Relaxed surfaces of Hf2Zr8MnSb5 (I422)

Miller indices refer to the conventional cell with roughly a = 11.2 Å, c = 5.5 Å. A slab's termination, or an adsorbate's site, needn't be the most stable one. Unless it was free, the lattice is the bulk crystal's, which may come from another functional.

A (100) slab (4 Hf, 2 Mn, 10 Sb and 16 Zr atoms), relaxed in RPBE:
32
Lattice="5.6213 0 0 0 11.2299 0 0 0 25.4819" pbc="T T F"
Zr 4.274 0.769 7.807
Zr 1.347 10.461 7.807
Sb 4.259 3.67 8.071
Sb 1.362 7.56 8.071
Zr 1.364 2.36 9.01
Zr 4.258 8.87 9.01
Hf 2.811 5.615 9.815
Mn 0 0 9.865
Hf 0 5.615 9.876
Sb 2.811 0 10.121
Zr 4.315 2.381 10.862
Zr 1.306 8.849 10.862
Sb 1.449 3.774 11.669
Sb 4.172 7.456 11.669
Zr 1.354 0.862 12.462
Zr 4.268 10.368 12.462
Zr 4.164 4.753 13.02
Zr 1.457 6.477 13.02
Sb 4.26 1.841 13.813
Sb 1.361 9.389 13.813
Zr 1.505 3.234 14.62
Zr 4.117 7.996 14.62
Sb 0 5.615 15.361
Hf 2.811 0 15.606
Mn 2.811 5.615 15.617
Hf 0 0 15.668
Zr 4.174 3.255 16.472
Zr 1.447 7.975 16.472
Sb 1.449 1.945 17.411
Sb 4.173 9.284 17.411
Zr 1.464 4.846 17.675
Zr 4.158 6.384 17.675

A (100) slab with N added as an adsorbate (4 Hf, 2 Mn, 1 N, 10 Sb and 16 Zr atoms, net moment 0.3 μB), relaxed in RPBE with the first 20 atoms held:
33
Lattice="5.6213 0 0 0 11.2299 0 0 0 25.4819" pbc="T T F"
Zr 4.274 0.769 6.557
Zr 1.347 10.461 6.557
Sb 4.259 3.67 6.821
Sb 1.362 7.56 6.821
Zr 1.364 2.36 7.76
Zr 4.258 8.87 7.76
Mn 0 0 8.615
Hf 0 5.615 8.626
Hf 2.811 5.615 8.565
Sb 2.811 0 8.871
Zr 4.315 2.381 9.612
Zr 1.306 8.849 9.612
Sb 1.449 3.774 10.419
Sb 4.172 7.456 10.419
Zr 1.354 0.862 11.212
Zr 4.268 10.368 11.212
Zr 4.164 4.753 11.77
Zr 1.457 6.477 11.77
Sb 4.26 1.841 12.563
Sb 1.361 9.389 12.563
Zr 1.476 3.207 13.368
Zr 4.112 8.018 13.378
Mn 2.816 5.568 14.09
Sb 5.612 5.634 14.158
Hf 0.029 0.047 14.374
Hf 2.834 11.205 14.354
Zr 4.118 3.276 15.223
Zr 1.484 7.954 15.351
Sb 4.354 9.36 16.14
Sb 1.453 1.917 16.157
Zr 1.365 4.835 16.52
Zr 4.056 6.512 16.515
N 2.114 6.631 17.042

A (100) slab with H added as an adsorbate (1 H, 8 Hf, 4 Mn, 20 Sb and 32 Zr atoms, net moment 1.4 μB), relaxed in RPBE with the first 32 atoms held:
65
Lattice="-11.2426 0 0 -5.6213 -11.2299 0 0 0 25.4819" pbc="T T F"
Zr -12.592 -10.463 6.552
Zr -6.971 -10.463 6.552
Zr -9.893 -0.767 6.552
Zr -4.272 -0.767 6.552
Sb -12.607 -7.562 6.818
Sb -6.986 -7.562 6.818
Sb -9.878 -3.668 6.818
Sb -4.257 -3.668 6.818
Zr -15.497 -8.868 7.759
Zr -9.876 -8.868 7.759
Zr -6.988 -2.361 7.759
Zr -1.367 -2.361 7.759
Hf -11.243 -5.615 8.623
Hf -8.432 -5.615 8.561
Hf -5.621 -5.615 8.623
Hf -2.811 -5.615 8.561
Mn -5.621 0 8.612
Mn 0 0 8.612
Sb -8.432 0 8.871
Sb -2.811 0 8.871
Zr -12.549 -8.848 9.61
Zr -6.928 -8.848 9.61
Zr -9.936 -2.382 9.61
Zr -4.315 -2.382 9.61
Sb -9.794 -7.454 10.42
Sb -4.173 -7.454 10.42
Sb -12.691 -3.776 10.42
Sb -7.07 -3.776 10.42
Zr -15.509 -10.366 11.211
Zr -9.888 -10.366 11.211
Zr -6.976 -0.864 11.211
Zr -1.355 -0.864 11.211
Zr -12.692 -6.47 11.784
Zr -7.073 -6.467 11.786
Zr -9.791 -4.76 11.784
Zr -4.172 -4.756 11.781
Sb -12.599 -9.39 12.552
Sb -6.981 -9.385 12.558
Sb -9.884 -1.845 12.559
Sb -4.266 -1.839 12.553
Zr -9.747 -7.982 13.368
Zr -4.112 -7.99 13.363
Zr -12.753 -3.238 13.365
Zr -7.118 -3.243 13.372
Sb -11.254 -5.603 14.147
Sb -5.607 -5.621 14.147
Hf -8.435 -11.224 14.342
Hf -8.432 -0.001 14.342
Mn -14.053 -5.62 14.428
Mn -8.433 -5.617 14.418
Hf -5.623 0.001 14.427
Hf -0.001 0 14.42
Zr -12.699 -8 15.197
Zr -7.093 -7.98 15.216
Zr -9.775 -3.241 15.222
Zr -4.174 -3.22 15.2
Sb -15.419 -9.278 16.147
Sb -1.454 -1.948 16.147
Sb -9.806 -9.28 16.154
Sb -7.063 -1.943 16.157
Zr -9.776 -6.379 16.438
Zr -7.093 -4.846 16.434
Zr -4.122 -6.382 16.478
Zr -12.748 -4.844 16.476
H -2.821 -5.602 17.832

A (100) slab with H added as an adsorbate (1 H, 8 Hf, 4 Mn, 20 Sb and 32 Zr atoms, net moment 1.1 μB), relaxed in RPBE with the first 32 atoms held:
65
Lattice="-11.2426 0 0 -5.6213 -11.2299 0 0 0 25.4819" pbc="T T F"
Zr -12.592 -10.463 6.552
Zr -6.971 -10.463 6.552
Zr -9.893 -0.767 6.552
Zr -4.272 -0.767 6.552
Sb -12.607 -7.562 6.818
Sb -6.986 -7.562 6.818
Sb -9.878 -3.668 6.818
Sb -4.257 -3.668 6.818
Zr -15.497 -8.868 7.759
Zr -9.876 -8.868 7.759
Zr -6.988 -2.361 7.759
Zr -1.367 -2.361 7.759
Hf -11.243 -5.615 8.623
Hf -8.432 -5.615 8.561
Hf -5.621 -5.615 8.623
Hf -2.811 -5.615 8.561
Mn -5.621 0 8.612
Mn 0 0 8.612
Sb -8.432 0 8.871
Sb -2.811 0 8.871
Zr -12.549 -8.848 9.61
Zr -6.928 -8.848 9.61
Zr -9.936 -2.382 9.61
Zr -4.315 -2.382 9.61
Sb -9.794 -7.454 10.42
Sb -4.173 -7.454 10.42
Sb -12.691 -3.776 10.42
Sb -7.07 -3.776 10.42
Zr -15.509 -10.366 11.211
Zr -9.888 -10.366 11.211
Zr -6.976 -0.864 11.211
Zr -1.355 -0.864 11.211
Zr -12.696 -6.475 11.772
Zr -7.082 -6.472 11.779
Zr -9.777 -4.749 11.759
Zr -4.169 -4.748 11.767
Sb -12.606 -9.389 12.561
Sb -6.989 -9.391 12.555
Sb -9.875 -1.838 12.567
Sb -4.267 -1.847 12.573
Zr -9.746 -8.007 13.368
Zr -4.136 -7.998 13.359
Zr -12.747 -3.223 13.376
Zr -7.128 -3.22 13.377
Sb -11.218 -5.603 14.111
Sb -5.625 -5.599 14.115
Mn -14.049 -5.63 14.245
Hf -14.061 -11.213 14.366
Hf -11.251 -11.228 14.421
Hf -5.621 -11.217 14.413
Mn -8.424 -5.667 14.394
Hf -2.816 -0.001 14.352
Zr -12.706 -7.958 15.214
Zr -7.086 -7.967 15.213
Zr -9.83 -3.23 15.24
Zr -4.175 -3.244 15.295
Sb -9.804 -9.286 16.159
Sb -15.445 -9.242 16.153
Sb -7.084 -1.935 16.169
Sb -1.408 -1.914 16.155
Zr -9.801 -6.384 16.441
Zr -4.161 -6.329 16.435
Zr -12.761 -4.816 16.388
Zr -7.149 -4.837 16.409
H -3.567 -4.401 17.053

A (001) slab (8 Hf, 4 Mn, 20 Sb and 32 Zr atoms, net moment 0.3 μB), relaxed in r2SCAN with the first 32 atoms held:
64
Lattice="11.1539 0 0 0 11.1539 0 0 0 24.8034" pbc="T T F"
Sb 7.384 1.807 10.329
Zr 4.71 3.138 10.29
Sb 1.807 3.77 10.329
Zr 8.016 4.71 10.29
Zr 3.138 6.444 10.29
Sb 9.347 7.384 10.329
Zr 6.444 8.016 10.29
Sb 3.77 9.347 10.329
Zr 2.439 0.867 10.369
Zr 10.287 2.439 10.369
Zr 0.867 8.715 10.369
Zr 8.715 10.287 10.369
Mn 0 0 11.724
Hf 5.577 0 11.724
Hf 0 5.577 11.724
Sb 5.577 5.577 11.724
Zr 8.715 0.867 13.079
Sb 3.77 1.807 13.119
Zr 0.867 2.439 13.079
Sb 9.347 3.77 13.119
Sb 1.807 7.384 13.119
Zr 10.287 8.715 13.079
Sb 7.384 9.347 13.119
Zr 2.439 10.287 13.079
Zr 6.444 3.138 13.158
Zr 3.138 4.71 13.158
Zr 8.016 6.444 13.158
Zr 4.71 8.016 13.158
Sb 0 0 14.514
Hf 5.577 0 14.514
Hf 0 5.577 14.514
Mn 5.577 5.577 14.514
Sb 3.752 1.82 7.415
Sb 9.334 3.752 7.415
Sb 1.82 7.402 7.415
Sb 7.402 9.334 7.415
Zr 8.612 0.856 7.765
Zr 0.856 2.542 7.765
Zr 6.396 3.19 7.763
Zr 3.19 4.758 7.763
Zr 7.964 6.396 7.763
Zr 4.758 7.964 7.763
Zr 10.298 8.612 7.765
Zr 2.542 10.298 7.765
Hf 5.577 0 8.739
Hf 0 5.577 8.739
Mn 5.577 5.577 8.846
Sb 0 0 8.861
Zr 4.789 3.107 15.828
Zr 8.047 4.789 15.828
Zr 3.107 6.365 15.828
Zr 6.365 8.047 15.828
Zr 2.489 0.793 15.876
Sb 7.457 1.874 15.905
Zr 10.361 2.489 15.876
Sb 1.874 3.697 15.905
Sb 9.28 7.457 15.905
Zr 0.793 8.665 15.876
Sb 3.697 9.28 15.905
Zr 8.665 10.361 15.876
Hf 5.577 0 17.195
Hf 0 5.577 17.195
Sb 5.577 5.577 17.278
Mn 0 0 17.426

A (211) slab (12 Hf, 6 Mn, 30 Sb and 48 Zr atoms), relaxed in r2SCAN with the first 38 atoms held:
96
Lattice="12.4715 0 0 -4.9921 14.9668 0 0 0 25.8701" pbc="T T F"
Zr 4.854 2.889 10.879
Zr 7.81 5.046 10.933
Zr 8.594 10.372 10.879
Zr -0.921 12.529 10.933
Zr 2.165 5.302 11.219
Zr 5.905 12.785 11.219
Zr 2.787 0.565 11.689
Zr 6.527 8.048 11.689
Zr 9.684 0.727 11.87
Zr 0.169 2.884 11.923
Zr 0.952 8.21 11.87
Zr 3.908 10.368 11.923
Mn 0 0 12.357
Hf 6.236 0 12.357
Hf -2.496 7.483 12.357
Mn 3.74 7.483 12.357
Sb 7.228 2.718 12.684
Sb -1.504 10.201 12.684
Sb -0.256 5.844 13.235
Sb 3.484 13.327 13.235
Sb 2.748 3.303 13.339
Zr 9.807 4.078 13.257
Sb 6.487 10.786 13.339
Zr 1.075 11.561 13.257
Zr 5.121 5.116 13.369
Zr -3.611 12.6 13.369
Sb 7.735 6.429 13.889
Sb -0.997 13.913 13.889
Hf 4.988 1.664 14.217
Sb 11.223 1.664 14.217
Sb 2.492 9.147 14.217
Hf 8.727 9.147 14.217
Zr 2.358 6.216 14.598
Zr 6.098 13.699 14.598
Zr 1.575 0.89 14.651
Zr 5.314 8.373 14.651
Zr 8.401 1.146 14.937
Zr -0.331 8.629 14.937
Zr 4.769 2.239 7.787
Zr 8.509 9.722 7.787
Zr 8.887 4.769 8.213
Zr 0.155 12.253 8.213
Zr 3.398 5.003 8.304
Zr 7.138 12.486 8.304
Zr 6.411 7.011 8.355
Zr -2.321 14.495 8.355
Mn 6.258 4.216 8.608
Mn -2.474 11.7 8.608
Hf 0.082 4.158 8.747
Hf 3.821 11.641 8.747
Sb 0.981 6.914 8.905
Sb 4.721 14.397 8.905
Sb 2.227 2.453 9.377
Sb 5.967 9.937 9.377
Zr -0.22 0.731 9.645
Zr 7.6 1.784 9.631
Sb 8.968 7.474 9.632
Zr 3.52 8.215 9.645
Zr -1.132 9.267 9.631
Sb 0.237 14.958 9.632
Sb 10.233 3.086 10.211
Sb 1.501 10.57 10.211
Hf -1.243 5.817 10.487
Sb 4.982 5.815 10.547
Sb -3.75 13.298 10.547
Hf 2.497 13.3 10.487
Zr 0.342 3.888 15.391
Zr 4.081 11.371 15.391
Zr 10.144 6.251 15.596
Zr 1.412 13.734 15.596
Zr 7.187 4.093 15.689
Zr -1.545 11.577 15.689
Hf 3.748 3.29 16.051
Mn 10.029 3.353 16.085
Mn 1.297 10.836 16.085
Hf 7.488 10.773 16.051
Sb 4.744 5.963 16.435
Sb -3.988 13.447 16.435
Zr 7.322 7.398 16.824
Zr -1.409 14.881 16.824
Zr 11.463 0.888 16.981
Sb 6.006 1.603 16.953
Zr 2.731 8.371 16.981
Sb -2.726 9.086 16.953
Sb 0.232 6.686 17.096
Sb 3.971 14.17 17.096
Sb 1.568 2.189 17.651
Hf 2.288 5.001 17.726
Sb 5.308 9.672 17.651
Hf 6.027 12.484 17.726
Zr 8.722 2.146 17.927
Zr -0.009 9.63 17.927
Sb 8.801 5.09 18.007
Sb 0.069 12.573 18.007
Zr -0.852 4.045 18.095
Zr 2.888 11.528 18.095

A (100) slab (4 Hf, 2 Mn, 10 Sb and 16 Zr atoms), relaxed in r2SCAN:
32
Lattice="5.5794 0 0 0 11.1539 0 0 0 25.4542" pbc="T T F"
Zr 4.165 4.787 7.735
Zr 1.414 6.366 7.735
Sb 4.182 1.937 8.117
Sb 1.397 9.217 8.117
Zr 1.422 3.179 8.985
Zr 4.157 7.975 8.985
Hf 0 0 9.839
Hf 2.79 0 9.846
Mn 2.79 5.577 9.981
Sb 0 5.577 10.082
Zr 4.105 3.182 10.875
Zr 1.474 7.972 10.875
Sb 1.373 1.813 11.655
Sb 4.206 9.341 11.655
Zr 1.451 4.709 12.447
Zr 4.128 6.445 12.447
Zr 4.241 0.868 13.008
Zr 1.338 10.286 13.008
Sb 4.163 3.764 13.799
Sb 1.417 7.39 13.799
Zr 1.315 2.395 14.58
Zr 4.264 8.759 14.58
Sb 2.79 0 15.372
Mn 0 0 15.474
Hf 0 5.577 15.608
Hf 2.79 5.577 15.616
Zr 4.212 2.398 16.47
Zr 1.368 8.756 16.47
Sb 1.392 3.64 17.337
Sb 4.187 7.514 17.337
Zr 1.376 0.79 17.719
Zr 4.204 10.364 17.719

A (101) slab (12 Hf, 6 Mn, 30 Sb and 48 Zr atoms), relaxed in r2SCAN with the first 38 atoms held:
96
Lattice="11.1539 0 0 0 12.4715 0 0 0 29.5137" pbc="T T F"
Zr 8.016 6.067 12.034
Zr 2.439 12.303 12.034
Sb 1.807 5.244 12.49
Sb 7.384 11.479 12.49
Zr 4.71 4.661 12.737
Zr 10.287 10.897 12.737
Sb 0 1.248 12.929
Hf 5.577 1.248 12.929
Hf 0 7.484 12.929
Sb 5.577 7.484 12.929
Zr 10.287 4.071 13.121
Zr 4.71 10.306 13.121
Sb 7.384 3.488 13.368
Sb 1.807 9.724 13.368
Zr 2.439 2.665 13.824
Zr 8.016 8.901 13.824
Zr 8.715 1.115 14.599
Zr 3.138 7.35 14.599
Sb 3.77 0.256 14.985
Sb 9.347 6.492 14.985
Zr 6.444 5.944 15.303
Zr 0.867 12.18 15.303
Mn 0 2.496 15.424
Hf 5.577 2.496 15.424
Hf 0 8.732 15.424
Mn 5.577 8.732 15.424
Zr 0.867 5.283 15.545
Zr 6.444 11.519 15.545
Sb 3.77 4.736 15.863
Sb 9.347 10.972 15.863
Zr 8.715 3.878 16.248
Zr 3.138 10.113 16.248
Zr 2.439 2.327 17.024
Zr 8.016 8.563 17.024
Sb 7.384 1.504 17.48
Sb 1.807 7.74 17.48
Zr 10.287 0.921 17.727
Zr 4.71 7.157 17.727
Sb 1.796 2.735 7.551
Sb 7.373 8.971 7.551
Sb 5.665 4.973 7.845
Sb 0.088 11.209 7.845
Zr 4.665 2.182 8.005
Hf 0.016 4.912 7.985
Zr 10.242 8.418 8.005
Hf 5.593 11.148 7.985
Sb 7.37 1.033 8.344
Zr 10.305 1.572 8.325
Sb 1.793 7.269 8.344
Zr 4.728 7.808 8.325
Zr 2.509 0.128 8.904
Zr 8.086 6.364 8.904
Zr 3.147 4.837 9.462
Zr 8.724 11.073 9.462
Sb 9.362 3.978 10.084
Sb 3.786 10.214 10.084
Zr 6.449 3.414 10.33
Zr 0.872 9.65 10.33
Hf 5.558 0.006 10.416
Mn 5.578 6.2 10.393
Hf 11.135 6.242 10.416
Mn 0.001 12.436 10.393
Zr 0.875 2.8 10.534
Zr 6.452 9.036 10.534
Sb 3.764 2.271 10.908
Sb 9.341 8.506 10.908
Zr 8.721 1.333 11.228
Zr 3.144 7.569 11.228
Sb 11.135 3.751 17.928
Sb 5.558 9.987 17.928
Hf 5.585 3.762 17.967
Hf 0.008 9.997 17.967
Zr 4.705 0.333 18.097
Zr 10.282 6.569 18.097
Sb 7.375 5.991 18.292
Sb 1.798 12.227 18.292
Zr 2.453 5.133 18.808
Zr 8.03 11.369 18.808
Zr 8.611 3.617 19.556
Zr 3.034 9.853 19.556
Sb 3.779 2.77 20.035
Sb 9.356 9.006 20.035
Zr 0.852 2.18 20.233
Zr 6.429 8.416 20.233
Zr 6.404 1.453 20.439
Zr 0.827 7.688 20.439
Mn 11.099 5.011 20.455
Hf 5.756 5.103 20.52
Mn 5.522 11.246 20.455
Hf 0.179 11.339 20.52
Sb 9.352 0.982 20.848
Sb 3.775 7.218 20.848
Zr 3.124 0.029 21.024
Zr 8.701 6.265 21.024
Zr 2.29 4.794 21.699
Zr 7.867 11.03 21.699

A (321) slab (16 Hf, 8 Mn, 40 Sb and 64 Zr atoms), relaxed in r2SCAN with the first 64 atoms held:
128
Lattice="15.7774 0 0 3.9392 16.2613 0 0 0 24.7942" pbc="T T F"
Sb 1.679 3.897 10.205
Sb 3.648 12.028 10.205
Hf 5.916 1.435 10.368
Sb 13.804 1.435 10.368
Hf 7.885 9.566 10.368
Sb 15.774 9.566 10.368
Zr 11.066 0.323 10.511
Zr 13.035 8.454 10.511
Zr 9.149 2.907 10.564
Sb 6.207 4.322 10.606
Zr 3.541 6.207 10.553
Zr 11.118 11.038 10.564
Sb 8.176 12.453 10.606
Zr 5.51 14.337 10.553
Zr 11.485 5.686 11.024
Zr 16.176 6.709 11.027
Zr 13.455 13.817 11.024
Zr 18.145 14.84 11.027
Zr 0.765 1.358 11.486
Sb 5.621 8.114 11.483
Zr 2.735 9.488 11.486
Sb 7.591 16.244 11.483
Zr 14.514 4.023 11.616
Zr 8.231 6.27 11.574
Zr 16.483 12.153 11.616
Zr 10.201 14.401 11.574
Hf 3.943 2.87 11.721
Mn 11.831 2.87 11.721
Hf 5.912 11.001 11.721
Mn 13.801 11.001 11.721
Sb 8.18 0.408 11.883
Sb 10.149 8.539 11.883
Sb 13.51 6.767 12.911
Sb 15.479 14.898 12.911
Hf 1.97 4.305 13.073
Sb 9.858 4.305 13.073
Hf 3.939 12.436 13.073
Sb 11.828 12.436 13.073
Zr 7.12 3.194 13.217
Zr 9.089 11.324 13.217
Zr 13.403 0.946 13.259
Zr 5.203 5.777 13.27
Sb 2.261 7.192 13.312
Zr 15.372 9.077 13.259
Zr 7.172 13.908 13.27
Sb 4.23 15.323 13.312
Zr 5.57 0.426 13.729
Zr 10.26 1.449 13.732
Zr 7.539 8.556 13.729
Zr 12.23 9.579 13.732
Sb 15.483 2.853 14.188
Zr 12.597 4.228 14.192
Sb 17.453 10.984 14.188
Zr 14.566 12.359 14.192
Zr 2.315 1.009 14.279
Zr 10.568 6.893 14.321
Zr 4.285 9.14 14.279
Zr 12.537 15.023 14.321
Mn 7.885 5.74 14.426
Hf 15.774 5.74 14.426
Mn 9.855 13.871 14.426
Hf 17.744 13.871 14.426
Sb 4.234 3.278 14.589
Sb 6.203 11.409 14.589
Sb 5.364 1.145 7.482
Sb 7.334 9.276 7.482
Sb 4.016 6.684 7.572
Sb 5.986 14.815 7.572
Sb 10.13 1.459 7.826
Sb 12.1 9.59 7.826
Zr 12.94 0.127 7.977
Zr 17.086 5.749 8.02
Hf 12.002 6.699 7.981
Zr 14.91 8.258 7.977
Zr 19.056 13.88 8.02
Hf 13.972 14.83 7.981
Zr 7.436 3.198 8.099
Zr 9.406 11.328 8.099
Zr 15.498 2.706 8.418
Zr 4.361 3.83 8.437
Zr 17.467 10.836 8.418
Zr 6.33 11.961 8.437
Sb 9.496 5.324 8.703
Sb 11.465 13.454 8.703
Zr 6.655 6.663 8.838
Zr 8.624 14.793 8.838
Mn 0.013 0.023 8.902
Mn 1.982 8.154 8.902
Hf 7.825 0.057 8.976
Zr 2.662 1.205 8.97
Zr 12.075 3.393 8.962
Sb 14.251 5.488 9.017
Hf 9.794 8.187 8.976
Zr 4.632 9.336 8.97
Zr 14.045 11.524 8.962
Sb 16.221 13.619 9.017
Sb 7.398 1.599 15.798
Zr 3.153 5.999 15.829
Hf 13.883 7.112 15.824
Sb 9.368 9.73 15.798
Zr 5.122 14.13 15.829
Hf 15.852 15.242 15.824
Zr 15.037 0.478 15.93
Zr 9.541 3.752 15.898
Zr 17.007 8.609 15.93
Zr 11.511 11.882 15.898
Sb 5.871 7.184 15.956
Sb 7.84 15.314 15.956
Sb 12.177 1.849 16.113
Sb 14.147 9.98 16.113
Zr 6.349 4.357 16.222
Zr 8.319 12.487 16.222
Zr 1.627 3.339 16.346
Zr 3.596 11.469 16.346
Zr 14.267 3.956 16.723
Zr 8.779 6.903 16.718
Zr 16.237 12.086 16.723
Zr 10.748 15.034 16.718
Hf 9.678 0.432 16.82
Hf 11.648 8.563 16.82
Zr 4.496 1.695 16.896
Sb 11.593 5.655 16.932
Zr 6.466 9.826 16.896
Sb 13.562 13.786 16.932
Mn 1.832 0.589 17.169
Mn 3.801 8.719 17.169
Sb 16.332 6.023 17.32
Sb 18.301 14.154 17.32

A (110) slab (8 Hf, 4 Mn, 20 Sb and 32 Zr atoms), relaxed in r2SCAN:
64
Lattice="5.5794 0 0 0 15.7739 0 0 0 30.7739" pbc="T T F"
Sb 4.189 1.351 7.509
Sb 4.178 6.536 7.508
Hf 2.816 3.941 7.797
Hf 5.55 3.947 7.799
Zr 1.347 1.158 9.017
Zr 1.441 6.728 9.015
Zr 4.169 8.878 9.214
Zr 4.2 14.783 9.215
Sb 4.185 11.83 9.739
Sb 1.394 3.944 10.236
Zr 1.495 10.138 10.346
Zr 1.294 13.524 10.347
Zr 4.235 2.367 10.39
Zr 4.133 5.52 10.391
Mn 5.577 0.009 11.42
Mn 2.792 7.878 11.42
Sb 2.75 0.053 11.453
Sb 0.04 7.834 11.452
Zr 4.171 10.238 12.432
Zr 4.198 13.422 12.433
Zr 1.354 2.323 12.652
Zr 1.436 5.564 12.652
Sb 1.395 11.831 12.763
Sb 4.185 3.944 12.912
Zr 4.22 1.116 13.794
Zr 4.15 6.772 13.794
Zr 1.456 8.977 13.759
Zr 1.334 14.683 13.759
Sb 4.207 9.277 15.307
Hf 2.791 11.82 15.305
Hf 5.579 11.841 15.305
Sb 4.162 14.384 15.307
Sb 1.372 1.39 15.467
Hf 2.789 3.933 15.469
Hf 0.001 3.954 15.469
Sb 1.417 6.497 15.467
Zr 4.124 1.09 17.015
Zr 4.245 6.797 17.015
Zr 1.36 9.003 16.98
Zr 1.43 14.659 16.98
Sb 1.395 11.831 17.862
Sb 4.185 3.944 18.011
Zr 4.225 10.21 18.122
Zr 4.143 13.451 18.122
Zr 1.408 2.351 18.342
Zr 1.382 5.535 18.341
Sb 2.829 7.94 19.321
Sb 5.54 15.721 19.322
Mn 0.002 7.896 19.354
Mn 2.787 15.765 19.354
Zr 4.084 2.251 20.428
Zr 4.285 5.637 20.427
Zr 1.344 10.254 20.384
Zr 1.447 13.407 20.383
Sb 4.185 11.831 20.538
Sb 1.394 3.943 21.035
Zr 1.41 0.991 21.56
Zr 1.38 6.896 21.559
Zr 4.232 9.045 21.757
Zr 4.138 14.615 21.759
Hf 0.03 11.834 22.975
Hf 2.763 11.828 22.977
Sb 1.39 9.238 23.265
Sb 1.402 14.423 23.266

A (301) slab (16 Hf, 8 Mn, 40 Sb and 64 Zr atoms), relaxed in r2SCAN with the first 48 atoms held:
128
Lattice="11.1539 0 0 0 20.114 0 0 0 27.0931" pbc="T T F"
Sb 1.807 5.255 11.441
Sb 3.77 8.665 11.355
Sb 7.384 15.312 11.441
Sb 9.347 18.722 11.355
Zr 0.867 8.348 11.902
Zr 6.444 18.405 11.902
Zr 8.016 1.418 12.097
Zr 2.439 11.475 12.097
Hf 0 3.093 12.171
Sb 5.577 3.093 12.171
Zr 8.016 4.767 12.245
Sb 0 13.15 12.171
Hf 5.577 13.15 12.171
Zr 2.439 14.824 12.245
Zr 6.444 7.894 12.44
Zr 0.867 17.951 12.44
Sb 1.807 0.93 12.902
Sb 7.384 10.987 12.902
Sb 9.347 7.577 12.988
Sb 3.77 17.634 12.988
Zr 4.71 0.547 13.405
Zr 10.287 10.604 13.405
Zr 3.138 3.806 13.688
Hf 0 5.414 13.718
Mn 5.577 5.414 13.718
Zr 3.138 7.023 13.749
Zr 8.715 13.863 13.688
Mn 0 15.471 13.718
Hf 5.577 15.471 13.718
Zr 8.715 17.08 13.749
Zr 10.287 0.224 14.031
Zr 4.71 10.281 14.031
Sb 9.347 3.251 14.449
Sb 3.77 13.308 14.449
Sb 1.807 9.898 14.535
Sb 7.384 19.955 14.535
Zr 6.444 2.934 14.996
Zr 0.867 12.991 14.996
Zr 8.016 6.061 15.191
Zr 2.439 16.118 15.191
Hf 0 7.736 15.265
Sb 5.577 7.736 15.265
Zr 8.016 9.41 15.339
Sb 0 17.793 15.265
Hf 5.577 17.793 15.265
Zr 2.439 19.467 15.339
Zr 0.867 2.48 15.534
Zr 6.444 12.537 15.534
Mn 11.065 6.104 7.491
Mn 5.488 16.161 7.491
Hf 5.952 5.945 7.572
Hf 0.375 16.002 7.572
Zr 8.675 4.746 7.668
Zr 8.488 7.769 7.689
Zr 3.098 14.803 7.668
Zr 2.911 17.826 7.689
Zr 4.605 1.218 8.168
Sb 3.771 4.166 8.234
Zr 10.182 11.275 8.168
Sb 9.348 14.223 8.234
Sb 1.741 0.595 8.302
Sb 7.318 10.652 8.302
Sb 0.077 8.564 8.841
Sb 5.654 18.621 8.841
Zr 0.844 3.648 8.877
Zr 6.421 13.705 8.877
Zr 2.514 6.848 9.049
Hf 5.496 8.393 9.019
Zr 8.091 16.905 9.049
Hf 11.073 18.45 9.019
Zr 8.059 0.219 9.225
Zr 2.482 10.276 9.225
Zr 6.44 3.335 9.414
Zr 0.863 13.392 9.414
Sb 9.319 2.961 9.926
Sb 3.742 13.018 9.926
Sb 7.397 6.408 9.955
Sb 1.82 16.465 9.955
Zr 10.335 6.007 10.282
Zr 4.758 16.064 10.282
Hf 11.139 0.75 10.613
Mn 5.61 0.766 10.606
Zr 3.115 2.406 10.62
Zr 8.78 9.197 10.577
Mn 0.033 10.823 10.606
Hf 5.562 10.807 10.613
Zr 8.692 12.463 10.62
Zr 3.203 19.254 10.577
Zr 4.7 5.654 10.916
Zr 10.276 15.711 10.916
Sb 3.743 2.191 16.019
Sb 1.817 5.563 15.956
Sb 9.32 12.248 16.019
Sb 7.394 15.62 15.956
Zr 4.703 5.18 16.464
Zr 10.28 15.237 16.464
Hf 5.505 0.063 16.798
Zr 3.138 8.464 16.755
Mn 5.621 10.046 16.84
Hf 11.082 10.12 16.798
Zr 8.715 18.521 16.755
Mn 0.044 20.103 16.84
Zr 8.779 1.724 16.964
Zr 3.202 11.781 16.964
Zr 10.363 4.847 17.101
Zr 4.786 14.904 17.101
Sb 7.372 4.403 17.622
Sb 9.361 7.834 17.602
Sb 1.795 14.46 17.622
Sb 3.784 17.891 17.602
Zr 6.486 7.465 17.971
Zr 0.909 17.522 17.971
Zr 2.517 0.592 18.155
Zr 8.094 10.649 18.155
Hf 5.355 2.497 18.347
Zr 2.48 3.951 18.278
Hf 10.932 12.554 18.347
Zr 8.056 14.008 18.278
Zr 1.037 7.267 18.399
Zr 6.614 17.324 18.399
Sb 0.072 2.305 18.546
Sb 5.649 12.362 18.546
Sb 7.275 0.13 19.036
Sb 1.698 10.187 19.036
Sb 3.892 6.573 19.115
Sb 9.469 16.63 19.115
Zr 4.549 9.578 19.199
Zr 10.126 19.635 19.199
